Relaxed structures from a DFT study of P on Ga's site at the As core of the 90° Shockley partial in GaAs (F-43m)

They can include metastable forms and reference structures, such as a clean host or a free molecule. Learned potentials proposed many of the starting structures, and made any amorphous part.

The defect in the dipole's cell (As288Ga287P, charge -1, net moment 1 μB), relaxed in r2SCAN:
576
Lattice="19.6274 -19.6999 0.0151 21.968 19.6999 -0.0305 0 0 16.0337" pbc="T T T"
As 20.445 -16.828 0.05
Ga 22.734 -16 0.037
As 15.681 -13.536 0.039
As 22.627 -13.544 0.023
Ga 18.002 -12.714 0.034
Ga 24.908 -12.686 0.006
As 10.988 -10.284 0.046
As 17.968 -10.253 0.022
Ga 13.314 -9.429 0.019
Ga 20.288 -9.436 0.012
As 20.318 -6.977 0.005
Ga 8.598 -6.124 0.033
Ga 15.699 -6.144 0.009
As 8.507 -3.666 0.035
As 15.827 -3.686 -0.002
As 36.179 -3.734 0.009
Ga 3.812 -2.869 0.045
Ga 18.184 -2.867 -0.005
As 18.53 -0.421 -0.007
Ga 35.784 0.329 0.042
As 35.45 2.8 0.021
As 7.639 2.876 -0.003
Ga 30.604 3.597 0.038
Ga 37.747 3.707 0.026
Ga 16.645 3.76 -0.009
As 30.609 6.086 0.019
As 16.712 6.196 -0.008
As 23.584 6.164 -0.013
Ga 32.956 6.913 0.034
Ga 19.004 7.006 -0.013
Ga 25.917 6.971 -0.008
As 25.948 9.434 -0.001
As 19.018 9.454 -0.007
Ga 14.428 10.218 0.002
Ga 21.317 10.275 -0.004
Ga 28.275 10.254 0.012
As 14.393 12.653 0.029
As 21.275 12.731 0.006
As 28.248 12.72 0.006
Ga 16.66 13.52 -0.007
Ga 23.58 13.544 0.005
As 23.473 15.999 0.013
Ga 18.816 16.814 0.014
Ga 31.783 -3.057 0.099
As 3.463 -0.418 0.126
As 38.14 -0.432 0.059
Ga 1.124 0.413 0.092
Ga 7.918 0.395 0.076
Ga 13.889 0.622 0.27
As 32.265 -0.696 0.448
Ga 11.649 0.611 1.311
As 12.241 -3.574 1.863
As 28.711 -0.485 1.892
As 34.34 -0.449 1.889
Ga 24.328 0.423 1.908
As 10.977 2.933 1.901
Ga 8.709 7.01 1.944
As 16.999 -16.81 2.047
As 19.175 -13.535 2.035
As 26.052 -13.508 1.995
Ga 14.469 -12.771 2.047
Ga 21.481 -12.717 2.025
As 14.465 -10.282 2.031
As 21.437 -10.262 2.014
As 28.306 -10.261 1.979
Ga 30.615 -9.506 1.984
Ga 9.822 -9.404 2.043
Ga 16.798 -9.443 2.029
Ga 23.739 -9.436 2.006
As 30.597 -7.084 1.978
As 16.835 -6.972 2.026
As 23.758 -6.985 1.997
As 9.831 -6.909 2.031
Ga 19.171 -6.155 2.011
Ga 26.062 -6.18 1.983
Ga 12.178 -6.056 1.956
As 19.299 -3.693 2.01
As 26.143 -3.726 1.971
Ga 21.635 -2.857 1.985
Ga 28.446 -2.942 1.963
Ga 14.682 -2.81 1.982
Ga 35.007 -2.833 1.971
As 21.967 -0.408 1.968
Ga 17.498 0.416 2.023
Ga 39.248 0.44 2.038
As 4.25 2.869 2.026
As 17.718 2.875 1.995
As 24.639 2.871 1.967
Ga 34.171 3.445 2.034
Ga 20.02 3.708 1.991
Ga 27.017 3.657 1.97
Ga 6.502 3.752 1.975
Ga 13.218 3.825 1.966
As 34.121 5.992 2.042
As 27.093 6.13 1.987
As 13.275 6.243 1.992
As 20.127 6.165 1.992
Ga 29.442 6.935 2.026
Ga 15.577 6.997 1.997
Ga 22.437 6.992 1.993
As 15.58 9.432 2.004
As 29.465 9.424 2.014
As 22.471 9.45 2
Ga 17.865 10.264 1.997
Ga 24.788 10.271 2.003
As 17.819 12.714 1.994
As 24.761 12.731 2.009
Ga 20.104 13.545 2.011
Ga 27.081 13.564 2.015
As 19.988 16.005 2.018
Ga 22.277 16.82 2.014
Ga 19.304 -15.985 2.05
Ga 32.878 -6.282 2.067
As 32.823 -3.863 2.131
As 5.029 -3.674 2.051
Ga 7.35 -2.797 2.083
As 15.21 -0.399 2.059
Ga 4.669 0.422 2.101
As 31.706 2.718 2.083
As 21.944 19.277 2.051
As 7.049 -0.342 2.224
Ga 30.994 0.329 2.24
As 11.758 -0.363 3.639
Ga 11.193 -2.752 3.923
Ga 27.638 0.387 3.881
Ga 9.867 3.802 3.931
As 9.854 6.234 3.94
Ga 22.744 -15.995 4.047
As 15.681 -13.568 4.05
As 22.626 -13.544 4.03
Ga 18.005 -12.73 4.04
Ga 24.917 -12.722 4.014
As 10.986 -10.283 4.04
As 17.969 -10.269 4.028
As 24.867 -10.277 4.007
Ga 27.162 -9.478 3.988
Ga 13.305 -9.398 4.021
Ga 20.288 -9.445 4.018
As 20.319 -6.987 4.01
As 27.153 -7.046 3.986
As 13.322 -6.907 3.996
Ga 29.462 -6.331 3.98
Ga 22.632 -6.156 3.999
Ga 15.677 -6.112 4.027
Ga 8.676 -6.01 4.041
As 29.449 -3.92 3.952
As 22.745 -3.7 3.988
As 36.187 -3.696 3.959
As 15.774 -3.645 4.032
As 8.704 -3.501 4.048
Ga 3.787 -2.879 4.043
Ga 25.059 -2.879 3.973
Ga 18.155 -2.847 4.012
As 3.455 -0.422 4.048
As 25.333 -0.426 3.955
P 35.922 0.342 3.997
Ga 1.139 0.427 4.045
Ga 14.057 0.398 4.046
Ga 20.865 0.425 4.006
As 28.152 2.815 3.996
As 14.29 2.873 3.954
As 21.155 2.877 3.989
As 7.584 2.996 4.004
Ga 16.583 3.692 3.993
Ga 23.49 3.703 3.978
Ga 37.823 3.674 4.04
As 16.683 6.148 3.999
As 23.598 6.166 3.989
Ga 32.95 6.917 4.019
Ga 12.143 7.024 3.994
Ga 18.98 6.978 3.996
Ga 25.931 6.983 3.989
As 19.005 9.434 3.998
As 12.133 9.451 3.991
As 25.972 9.454 4
Ga 14.44 10.217 4.014
Ga 21.305 10.261 4.003
Ga 28.304 10.294 4.012
As 14.416 12.647 4.036
As 21.266 12.718 4.009
As 28.309 12.779 4.012
Ga 16.672 13.54 3.99
Ga 23.571 13.534 4.011
As 23.456 15.989 4.015
Ga 18.821 16.826 4.027
As 20.451 -16.819 4.058
Ga 31.671 -3.052 4.136
As 18.518 -0.403 4.066
As 38.222 -0.355 4.144
As 35.513 2.735 4.082
Ga 30.578 3.595 4.07
As 30.601 6.084 4.051
Ga 8.083 0.608 4.308
As 31.175 -0.643 4.562
Ga 10.32 0.6 5.34
As 28.898 -0.627 5.705
Ga 28.425 -3.023 5.937
As 10.95 2.925 5.912
As 26.053 -13.503 6.032
Ga 14.517 -12.713 6.049
Ga 21.483 -12.716 6.037
As 21.435 -10.262 6.026
As 28.315 -10.256 5.991
As 14.487 -10.244 6.023
Ga 30.617 -9.47 6.01
Ga 9.822 -9.408 6.041
Ga 16.816 -9.428 6.029
Ga 23.736 -9.44 6.009
As 16.85 -6.968 6.017
As 23.752 -6.991 6.003
As 30.609 -7.042 6.007
As 9.83 -6.913 6.042
Ga 32.905 -6.255 6.049
Ga 19.182 -6.153 6.013
Ga 26.058 -6.199 5.991
Ga 12.174 -6.058 6.019
As 26.122 -3.752 5.98
As 5.003 -3.703 6.037
As 19.307 -3.697 6.003
As 12.228 -3.569 6.015
Ga 21.642 -2.863 5.996
Ga 35.096 -2.901 5.981
Ga 7.31 -2.816 6.032
As 21.971 -0.415 6.002
As 34.873 -0.392 5.96
Ga 24.287 0.437 5.973
As 4.245 2.876 6.041
As 17.697 2.87 6.002
As 24.622 2.882 5.989
Ga 13.239 3.72 5.968
Ga 20.014 3.696 5.991
Ga 26.985 3.693 5.975
Ga 6.509 3.756 6.033
As 34.173 6.121 6.021
As 13.263 6.169 5.982
As 20.123 6.157 5.997
As 27.081 6.155 6.001
Ga 8.717 7.006 5.961
Ga 15.558 6.975 6.003
Ga 22.436 6.981 5.994
Ga 29.429 6.959 6.034
As 15.573 9.419 6.017
As 22.468 9.44 6.003
As 29.46 9.439 6.023
Ga 17.86 10.26 5.997
Ga 24.785 10.256 6.005
As 17.82 12.714 5.994
As 24.752 12.715 6.011
Ga 20.109 13.543 6.011
Ga 27.068 13.543 6.01
As 20.002 16.004 6.022
Ga 22.294 16.825 6.026
As 17.007 -16.802 6.104
Ga 19.312 -15.98 6.072
As 19.177 -13.53 6.051
As 32.871 -3.822 6.09
Ga 14.638 -2.78 6.059
As 6.762 -0.404 6.111
Ga 4.484 0.413 6.085
Ga 17.323 0.424 6.064
Ga 39.373 0.465 6.136
As 31.908 2.84 6.087
Ga 34.256 3.648 6.094
As 22.054 19.29 6.051
As 14.93 -0.33 6.197
Ga 32.493 0.452 6.275
As 10.205 -0.39 7.647
Ga 27.89 0.405 7.832
Ga 10.816 -2.778 7.924
As 25.491 -0.421 7.904
Ga 9.88 3.773 7.931
As 22.633 -13.539 8.041
Ga 24.913 -12.681 8.024
As 10.987 -10.271 8.049
As 17.972 -10.246 8.041
As 24.877 -10.24 8.015
Ga 13.316 -9.423 8.031
Ga 20.292 -9.431 8.031
Ga 27.18 -9.445 7.995
As 20.321 -6.973 8.023
As 27.187 -7.003 7.996
As 13.353 -6.949 8.002
Ga 22.638 -6.15 8.01
Ga 29.488 -6.221 8.005
Ga 8.597 -6.123 8.047
Ga 15.7 -6.141 8.024
As 29.526 -3.782 7.976
As 15.826 -3.685 8.014
As 22.756 -3.69 8.001
As 36.208 -3.735 8.006
Ga 18.184 -2.866 8.012
Ga 25.077 -2.863 7.981
As 18.528 -0.421 8.01
Ga 20.847 0.428 7.988
As 28.192 2.847 7.951
As 7.638 2.877 8.014
As 21.141 2.878 8
As 14.365 3.003 8.004
Ga 23.475 3.71 7.992
Ga 16.645 3.76 8.007
As 30.608 6.095 8.033
As 9.848 6.207 7.96
As 16.713 6.196 8.008
As 23.584 6.166 8.004
Ga 32.951 6.933 8.032
Ga 12.145 6.988 7.983
Ga 19.003 7.01 8.001
Ga 25.916 6.973 8.009
As 12.137 9.419 7.986
As 25.948 9.435 8.016
As 19.017 9.459 8.004
Ga 14.43 10.228 8.02
Ga 21.318 10.274 8.008
Ga 28.276 10.255 8.028
As 14.399 12.668 8.049
As 21.277 12.729 8.015
As 28.248 12.72 8.023
Ga 16.673 13.517 8
Ga 23.584 13.542 8.019
As 23.478 15.997 8.027
Ga 18.845 16.812 8.035
As 20.456 -16.824 8.079
Ga 22.742 -15.995 8.059
As 15.69 -13.522 8.065
Ga 18.011 -12.705 8.057
As 8.506 -3.665 8.051
Ga 31.812 -2.999 8.117
Ga 3.817 -2.871 8.059
As 3.492 -0.417 8.14
As 38.236 -0.426 8.079
Ga 1.168 0.421 8.114
Ga 7.916 0.395 8.093
Ga 35.92 0.384 8.068
As 35.468 2.829 8.08
Ga 30.601 3.608 8.066
Ga 37.771 3.724 8.07
Ga 13.889 0.622 8.286
As 32.324 -0.646 8.454
Ga 11.648 0.611 9.326
As 12.24 -3.572 9.879
As 28.747 -0.48 9.903
Ga 24.326 0.426 9.924
As 10.977 2.933 9.917
As 26.054 -13.506 10.013
Ga 21.483 -12.715 10.043
As 14.468 -10.262 10.046
As 21.441 -10.26 10.032
As 28.311 -10.256 9.995
Ga 30.621 -9.5 10.001
Ga 16.802 -9.432 10.046
Ga 23.742 -9.433 10.022
As 30.609 -7.076 9.995
As 16.837 -6.964 10.043
As 23.763 -6.982 10.013
As 9.83 -6.907 10.046
Ga 26.067 -6.176 9.998
Ga 12.178 -6.055 9.972
Ga 19.173 -6.15 10.028
As 19.299 -3.689 10.027
As 26.154 -3.721 9.986
Ga 21.635 -2.854 10.002
Ga 28.46 -2.938 9.976
Ga 35.104 -2.911 10.029
Ga 14.681 -2.809 9.998
As 34.69 -0.513 9.954
As 21.967 -0.406 9.986
Ga 17.496 0.417 10.04
As 4.252 2.869 10.048
As 17.718 2.875 10.011
As 24.639 2.874 9.984
Ga 20.02 3.711 10.007
Ga 27.018 3.66 9.988
Ga 6.504 3.753 9.995
Ga 13.218 3.824 9.982
As 27.093 6.133 10.004
As 34.109 6.062 10.039
As 13.275 6.243 10.008
As 20.126 6.169 10.008
Ga 29.444 6.936 10.046
Ga 8.711 7.013 9.961
Ga 15.577 6.997 10.012
Ga 22.437 6.994 10.01
As 15.58 9.432 10.019
As 29.465 9.425 10.032
As 22.469 9.452 10.016
Ga 17.866 10.265 10.011
Ga 24.787 10.271 10.02
As 17.822 12.713 10.011
As 24.76 12.732 10.028
Ga 20.112 13.534 10.023
Ga 27.08 13.564 10.033
As 20.005 15.983 10.033
Ga 22.285 16.817 10.031
As 16.996 -16.818 10.089
Ga 19.296 -15.985 10.077
As 19.179 -13.532 10.056
Ga 14.474 -12.744 10.067
Ga 9.821 -9.401 10.057
Ga 32.886 -6.254 10.088
As 32.857 -3.825 10.147
As 5.028 -3.675 10.071
Ga 7.35 -2.799 10.102
As 15.209 -0.399 10.076
Ga 4.673 0.421 10.128
Ga 39.304 0.426 10.09
As 31.721 2.749 10.104
Ga 34.172 3.555 10.072
As 21.989 19.275 10.055
As 7.051 -0.343 10.245
Ga 31.031 0.356 10.257
As 11.756 -0.363 11.656
Ga 11.192 -2.753 11.941
Ga 27.645 0.39 11.882
Ga 9.867 3.8 11.948
As 22.624 -13.547 12.048
Ga 24.915 -12.724 12.032
As 17.974 -10.257 12.045
As 24.865 -10.278 12.023
Ga 27.161 -9.48 12.004
Ga 13.305 -9.39 12.04
Ga 20.291 -9.439 12.035
As 20.322 -6.982 12.026
As 27.153 -7.048 12.002
As 13.322 -6.901 12.013
Ga 29.462 -6.335 11.995
Ga 22.634 -6.153 12.014
Ga 15.678 -6.109 12.045
As 29.458 -3.924 11.963
As 22.747 -3.697 12.002
As 36.221 -3.743 12.037
As 15.774 -3.642 12.049
Ga 25.061 -2.877 11.984
Ga 18.155 -2.845 12.029
As 25.339 -0.424 11.965
Ga 20.864 0.427 12.022
Ga 35.832 0.396 11.961
As 28.154 2.817 12.011
As 14.289 2.872 11.97
As 21.155 2.879 12.006
As 7.585 2.994 12.022
Ga 16.583 3.692 12.009
Ga 23.49 3.706 11.994
Ga 37.759 3.704 12.048
As 16.682 6.148 12.015
As 9.853 6.231 11.957
As 23.598 6.169 12.007
Ga 32.943 6.937 12.042
Ga 12.142 7.021 12.01
Ga 18.979 6.98 12.012
Ga 25.932 6.984 12.008
As 12.131 9.445 12.009
As 19.003 9.435 12.016
As 25.971 9.455 12.019
Ga 14.437 10.212 12.027
Ga 21.304 10.26 12.022
Ga 28.305 10.294 12.031
As 14.416 12.639 12.049
As 21.264 12.715 12.03
As 28.308 12.779 12.03
Ga 16.679 13.514 12.025
Ga 23.568 13.535 12.03
As 23.453 15.988 12.039
Ga 18.85 16.819 12.039
As 20.447 -16.827 12.08
Ga 22.738 -15.999 12.067
As 15.688 -13.539 12.064
Ga 18.006 -12.715 12.056
As 10.984 -10.269 12.058
Ga 8.676 -6.013 12.061
As 8.703 -3.504 12.068
Ga 3.784 -2.88 12.065
As 3.45 -0.424 12.074
As 18.517 -0.401 12.083
As 38.184 -0.426 12.068
Ga 1.127 0.416 12.08
Ga 14.055 0.397 12.063
As 35.445 2.843 12.06
Ga 30.583 3.59 12.101
As 30.601 6.083 12.072
Ga 31.679 -3.052 12.156
Ga 8.08 0.605 12.33
As 31.175 -0.644 12.587
Ga 10.318 0.598 13.359
As 28.892 -0.631 13.71
Ga 28.42 -3.028 13.941
As 10.95 2.922 13.929
As 26.049 -13.508 14.049
As 21.431 -10.268 14.042
As 28.308 -10.264 14.008
As 14.485 -10.238 14.042
Ga 30.609 -9.482 14.027
Ga 16.815 -9.426 14.046
Ga 23.732 -9.444 14.025
As 30.596 -7.058 14.024
As 16.85 -6.966 14.034
As 23.749 -6.994 14.019
Ga 19.182 -6.152 14.03
Ga 26.054 -6.202 14.006
Ga 12.174 -6.058 14.039
As 26.118 -3.755 13.991
As 19.308 -3.696 14.019
As 12.228 -3.569 14.033
Ga 21.642 -2.862 14.01
Ga 35.062 -2.91 14.025
As 34.807 -0.453 13.982
As 21.972 -0.414 14.016
Ga 24.288 0.437 13.983
As 17.697 2.871 14.019
As 24.622 2.882 14.005
Ga 13.239 3.718 13.985
Ga 20.014 3.696 14.008
Ga 26.985 3.691 13.991
As 34.159 6.141 14.048
As 13.262 6.166 13.999
As 20.122 6.158 14.014
As 27.083 6.154 14.019
Ga 8.713 6.999 13.977
Ga 15.557 6.972 14.019
Ga 22.435 6.982 14.013
As 15.571 9.414 14.032
As 22.466 9.441 14.023
As 29.461 9.438 14.042
Ga 17.86 10.251 14.023
Ga 24.784 10.256 14.024
As 17.82 12.7 14.03
As 24.749 12.716 14.03
Ga 20.106 13.539 14.036
Ga 27.066 13.543 14.029
As 19.998 15.992 14.049
Ga 22.282 16.826 14.048
As 16.969 -16.824 14.091
Ga 19.277 -15.997 14.08
As 19.167 -13.541 14.064
Ga 14.509 -12.707 14.062
Ga 21.474 -12.724 14.053
Ga 9.824 -9.412 14.067
As 9.831 -6.916 14.064
Ga 32.892 -6.283 14.061
As 32.854 -3.862 14.106
As 5 -3.703 14.058
Ga 7.308 -2.817 14.052
Ga 14.638 -2.78 14.077
As 6.756 -0.406 14.135
Ga 4.475 0.408 14.11
Ga 17.322 0.425 14.082
Ga 39.27 0.419 14.088
As 31.911 2.809 14.109
As 4.243 2.872 14.058
Ga 34.241 3.677 14.069
Ga 6.507 3.752 14.05
Ga 29.432 6.958 14.053
As 21.993 19.286 14.071
As 14.93 -0.329 14.215
Ga 32.519 0.407 14.306
As 10.206 -0.392 15.666
Ga 27.883 0.402 15.844
Ga 10.816 -2.779 15.942
As 25.486 -0.424 15.916
Ga 9.88 3.771 15.948
As 24.871 -10.246 16.032
Ga 27.173 -9.452 16.012
As 13.353 -6.953 16.022
As 27.176 -7.012 16.013
Ga 22.635 -6.153 16.026
Ga 29.476 -6.232 16.02
As 29.495 -3.795 15.989
As 22.754 -3.693 16.016
Ga 25.075 -2.867 15.994
Ga 20.849 0.427 16.004
As 28.191 2.843 15.968
As 21.141 2.877 16.016
As 14.365 3.003 16.022
Ga 23.475 3.708 16.009
As 9.846 6.204 15.976
Ga 12.143 6.984 16
As 12.133 9.413 16.003
